Relaxed surfaces of Sc4Ir7As6 (Im-3m)

Miller indices refer to the conventional cell with roughly a = 8.2 Å. A slab's termination, or an adsorbate's site, needn't be the most stable one. Unless it was free, the lattice is the bulk crystal's, which may come from another functional.

A (111) slab (30 As, 35 Ir and 20 Sc atoms), relaxed in r2SCAN with the first 31 atoms held:
85
Lattice="11.5627 0 0 5.7814 10.0136 0 0 0 25.8256" pbc="T T F"
Sc 0 0 10.99
Ir 2.891 0 10.99
Sc 5.781 0 10.99
Ir 8.672 0 10.99
Ir 1.445 2.503 10.99
Ir 10.117 2.503 10.99
Sc 2.891 5.007 10.99
Sc 8.672 5.007 10.99
Ir 4.336 7.51 10.99
Ir 7.227 7.51 10.99
As 3.963 2.288 11.295
As 7.6 2.288 11.295
As 5.781 5.437 11.295
Ir 11.563 6.676 12.17
As 1.818 1.05 13.046
As 9.744 1.05 13.046
As 5.781 7.914 13.046
Ir 4.336 0.834 13.351
Ir 7.227 0.834 13.351
Ir 2.891 3.338 13.351
Sc 5.781 3.338 13.351
Ir 8.672 3.338 13.351
Sc 11.563 3.338 13.351
Ir 4.336 5.841 13.351
Ir 7.227 5.841 13.351
Sc 8.672 8.345 13.351
Sc 14.453 8.345 13.351
As 9.744 5.626 13.655
As 13.381 5.626 13.655
As 11.563 8.775 13.655
Ir 0 0 14.531
As 5.781 1.172 8.207
As 3.905 4.421 8.207
As 7.657 4.421 8.207
Ir 0 0 8.259
As 11.563 2.317 8.617
Sc 11.563 6.676 8.58
As 7.788 8.855 8.617
As 15.337 8.855 8.617
Sc 2.777 1.604 8.736
Sc 8.785 1.604 8.736
Sc 5.781 6.807 8.736
Ir 10.054 4.251 8.761
Ir 13.072 4.251 8.761
Ir 8.708 6.581 8.761
Ir 14.417 6.581 8.761
Ir 10.217 9.195 8.761
Ir 12.908 9.195 8.761
Ir 5.781 3.338 9.977
As 11.563 4.543 10.734
As 9.716 7.742 10.734
As 13.409 7.742 10.734
As 5.781 1.215 15.362
As 3.943 4.4 15.362
As 7.62 4.4 15.362
Ir 10.155 4.199 15.689
Ir 12.97 4.199 15.689
Ir 8.714 6.695 15.689
Ir 14.411 6.695 15.689
Ir 10.122 9.133 15.689
Ir 13.004 9.133 15.689
Sc 3.036 1.753 15.838
Sc 8.527 1.753 15.838
Sc 5.781 6.508 15.838
As 11.563 2.135 15.957
As 7.631 8.946 15.957
As 15.495 8.946 15.957
Sc 11.563 6.676 16.421
Ir 5.781 3.338 16.682
Ir 2.842 0.068 17.945
Sc 5.781 0.136 17.881
Ir 8.721 0.068 17.945
Ir 1.48 2.427 17.945
Ir 10.083 2.427 17.945
Sc 3.008 4.939 17.881
Sc 8.554 4.939 17.881
Ir 4.419 7.518 17.945
Ir 7.144 7.518 17.945
As 11.563 4.429 18.035
As 9.617 7.799 18.035
As 13.508 7.799 18.035
Sc 0 0 18.165
As 3.869 2.234 18.592
As 7.694 2.234 18.592
As 5.781 5.546 18.592

A (211) slab (24 As, 28 Ir and 16 Sc atoms), relaxed in r2SCAN:
68
Lattice="7.0807 0 0 0 11.5627 0 0 0 28.2515" pbc="T T F"
Sc 3.512 3.118 7.706
As 6.2 1.944 7.816
As 3.925 5.876 7.814
As 6.13 9.623 7.946
Ir 5.88 4.321 8.504
Ir 5.931 7.212 8.512
Sc 1.19 5.791 8.827
Ir 1.128 2.919 9
Sc 0.739 0.001 9.1
Ir 0.964 8.687 9.188
Ir 4.826 11.508 9.44
As 3.111 9.717 9.855
As 3.116 1.71 10.022
Ir 3.464 4.357 10.007
Ir 3.447 7.2 10.016
As 5.519 5.788 10.461
Sc 5.748 2.646 10.591
Sc 5.733 8.862 10.652
As 6.285 11.548 11.329
As 1.414 3.937 11.355
As 1.442 7.632 11.412
Ir 1.231 1.426 11.619
Ir 1.265 10.132 11.629
Sc 3.609 11.516 12.236
Ir 3.532 2.878 12.46
Ir 0.01 5.795 12.512
Sc 3.451 5.793 12.457
Ir 3.524 8.663 12.491
Ir 5.916 1.442 13.293
Ir 5.912 10.108 13.311
As 5.585 3.95 13.486
As 5.587 7.603 13.516
As 0.917 11.552 13.682
Sc 1.179 2.892 14.115
Sc 1.182 8.674 14.136
As 1.443 5.771 14.569
As 3.854 1.821 14.735
As 3.856 9.731 14.765
Ir 3.528 4.327 14.94
Ir 3.525 7.224 14.959
Ir 2.351 0.013 15.739
Sc 5.99 0.012 15.795
Ir 5.917 2.881 15.76
Ir 5.909 8.659 15.791
Sc 5.832 5.734 16.016
Ir 1.096 4.351 16.622
Ir 1.129 7.208 16.633
As 0.918 1.851 16.839
As 3.156 5.767 16.923
As 0.946 9.719 16.897
Sc 3.707 3.081 17.6
Sc 3.693 8.427 17.661
As 3.922 0.007 17.791
Ir 5.994 1.419 18.236
As 6.324 7.492 18.229
Ir 5.977 10.138 18.245
As 6.329 3.935 18.397
Ir 4.615 5.726 18.811
Ir 1.397 2.905 19.063
Sc 1.621 5.782 19.151
Ir 1.232 8.7 19.251
Sc 1.171 0.009 19.424
Ir 3.51 1.431 19.739
Ir 3.561 10.102 19.748
As 3.311 3.842 20.306
As 5.516 0.095 20.437
As 3.241 7.725 20.436
Sc 5.929 8.899 20.545

A (110) slab (12 As, 14 Ir and 8 Sc atoms), relaxed in r2SCAN with the first 15 atoms held:
34
Lattice="7.0807 0 0 -2.3602 6.6757 0 0 0 25.0174" pbc="T T F"
Ir 3.54 0 10.341
Sc 1.18 1.669 10.341
Ir -1.18 3.338 10.341
Sc 3.54 5.007 10.341
As 3.845 2.288 11.413
As 0.876 4.388 11.413
Ir 5.901 0.834 11.786
Ir -1.18 5.841 11.786
Sc 3.54 0 13.231
As 0.876 1.238 13.231
Sc -1.18 3.338 13.231
Ir 2.36 3.338 13.231
As 3.845 5.437 13.231
Ir 5.901 0.834 14.677
Ir -1.18 5.841 14.677
As 1.41 1.994 7.387
As 3.31 4.681 7.387
Sc 3.54 0 7.633
Sc -1.18 3.338 7.633
Ir 0 0 7.95
Ir 3.519 2.519 8.809
Ir 1.202 4.157 8.809
As 5.534 1.093 9.304
As -0.814 5.582 9.304
As 3.844 2.288 14.994
As 0.876 4.387 14.994
Ir 3.54 0 15.99
Ir -1.18 3.338 15.99
Sc 1.04 1.471 16.454
Sc 3.68 5.205 16.454
As 5.422 1.173 17.288
Ir 3.368 2.625 17.285
Ir 1.353 4.05 17.285
As -0.701 5.503 17.288

A (321) slab (30 As, 35 Ir and 20 Sc atoms), relaxed in r2SCAN with the first 37 atoms held:
85
Lattice="7.0807 0 0 -2.3602 17.6623 0 0 0 27.0417" pbc="T T F"
Ir 1.18 12.931 11.274
Ir -1.18 17.347 11.274
As 3.236 8.109 11.415
As 1.485 2.198 11.538
Sc 5.901 6.939 11.82
Sc 1.18 15.77 11.82
As 3.236 11.68 12.102
As 1.485 5.769 12.226
Ir 3.54 0.946 12.367
Ir 3.54 14.193 12.367
As -0.876 9.696 12.789
Ir 0 3.785 12.913
Sc 3.54 3.785 12.913
Ir 1.18 8.2 12.913
Sc -1.18 12.616 12.913
Ir 3.54 17.032 12.913
As -1.485 15.536 13.036
Ir 3.54 6.623 13.459
Ir 1.18 11.039 13.459
As 5.596 1.801 13.6
As 1.485 13.552 13.724
Sc 1.18 0.631 14.005
Sc 3.54 9.462 14.005
As 5.596 5.372 14.287
As 1.485 17.123 14.411
Ir 5.901 7.885 14.552
Ir 3.54 12.301 14.552
As 1.485 3.388 14.975
Ir 3.54 1.892 15.098
Sc 1.18 6.308 15.098
Ir -1.18 10.724 15.098
Ir 0 15.139 15.098
Sc 3.54 15.139 15.098
As 0.876 9.228 15.221
Ir 5.901 0.315 15.644
Ir 3.54 4.731 15.644
As -1.485 13.155 15.785
As 6.208 0.788 7.738
Sc 3.597 2.015 7.784
As 3.982 4.773 8.357
Ir 5.937 3.108 8.73
Sc -1.334 16.578 8.697
Ir 1.165 1.648 9.024
Ir 2.442 16.641 9.012
As 1.006 14.554 9.208
Sc 1.259 4.534 9.294
Ir 5.992 5.965 9.287
As -0.888 8.405 9.32
Sc 3.576 13.207 9.825
As 3.134 0.379 9.915
As -0.904 12.008 9.929
Ir 3.512 2.883 10.241
Ir 1.079 7.27 10.279
Sc 5.827 1.152 10.586
Ir -1.132 14.472 10.64
As 3.922 15.94 10.661
Ir 3.497 5.635 10.775
Sc 1.02 10.049 10.776
As 5.568 4.175 10.904
Ir 4.751 10.117 11.001
As 3.888 7.182 16.103
Sc 1.295 11.74 16.334
As -1.475 16.723 16.411
Ir 1.157 1.572 16.643
Sc 5.799 3.119 16.595
Ir 6.028 6.02 16.676
As 3.954 10.678 16.657
Ir 1.095 4.484 17.115
Ir 2.274 8.88 17.068
As 1.52 14.708 17.062
Ir 3.572 13.217 17.229
Sc -0.852 8.82 17.275
Sc 3.698 0.268 17.518
As 3.082 3.021 17.498
Ir 3.571 16.013 17.704
Ir -1.154 11.622 17.927
As 0.907 6.736 18.01
As 6.387 0.829 18.242
Sc -1.268 14.362 18.649
Ir 1.21 12.848 18.731
Ir -0.966 17.102 18.682
As 0.846 10.415 18.906
Ir 1.023 15.708 19.136
Sc 3.554 11.519 19.228
As 3.105 14.334 19.643

A (110) slab (24 As, 28 Ir and 16 Sc atoms), relaxed in r2SCAN:
68
Lattice="7.0807 0 0 -2.3602 13.3515 0 0 0 26.4627" pbc="T T F"
As -0.852 11.242 7.347
As 5.638 2.064 7.514
Sc 3.633 10.251 7.739
Sc 1.176 13.326 7.688
Ir 4.691 13.26 8.007
Ir 1.152 10.781 8.838
Ir 3.715 2.439 9.002
Ir 5.844 4.031 9.038
Ir -1.148 9.362 9.012
As 0.756 5.539 9.119
As 4.023 7.717 9.109
As 1.564 1.278 9.164
As 3.073 12.275 9.378
Sc 1.31 8.154 9.95
Sc 3.488 5.104 10.067
Sc -1.286 11.854 10.138
Sc 5.994 1.608 10.266
Ir 1.226 3.371 10.43
Ir -1.154 6.68 10.367
Ir 3.49 9.969 10.393
Ir 1.101 13.337 10.401
As 3.244 2.313 11.447
As 6.231 4.415 11.413
As -1.499 8.948 11.408
As 1.391 10.981 11.389
Ir 1.178 0.836 11.807
Ir 1.183 5.857 11.764
Ir 3.538 7.5 11.76
Ir 3.5 12.48 11.819
As 6.186 1.224 13.231
Sc 1.129 3.365 13.231
Ir 4.758 3.386 13.231
As 3.234 5.455 13.231
Sc -1.172 6.69 13.231
As 1.479 7.898 13.231
Ir -0.062 9.973 13.231
Sc 3.497 9.98 13.231
As -1.518 12.102 13.231
Sc 1.135 13.297 13.231
Ir 3.5 12.48 14.643
Ir 1.178 0.836 14.656
Ir 1.183 5.857 14.699
Ir 3.538 7.5 14.703
As 3.244 2.313 15.016
As 6.231 4.415 15.05
As -1.499 8.948 15.055
As 1.391 10.981 15.074
Ir 1.226 3.371 16.033
Ir -1.154 6.68 16.096
Ir 3.49 9.969 16.07
Ir 1.101 13.337 16.062
Sc 5.994 1.608 16.197
Sc -1.286 11.854 16.325
Sc 3.488 5.104 16.395
Sc 1.31 8.154 16.512
As 3.073 12.275 17.085
As 1.564 1.278 17.298
As 0.756 5.539 17.344
Ir 5.844 4.031 17.425
As 4.023 7.717 17.354
Ir 3.715 2.439 17.461
Ir -1.148 9.362 17.451
Ir 1.152 10.781 17.625
Ir 4.691 13.26 18.456
Sc 3.633 10.251 18.724
Sc 1.176 13.326 18.774
As 5.638 2.064 18.949
As -0.852 11.242 19.115
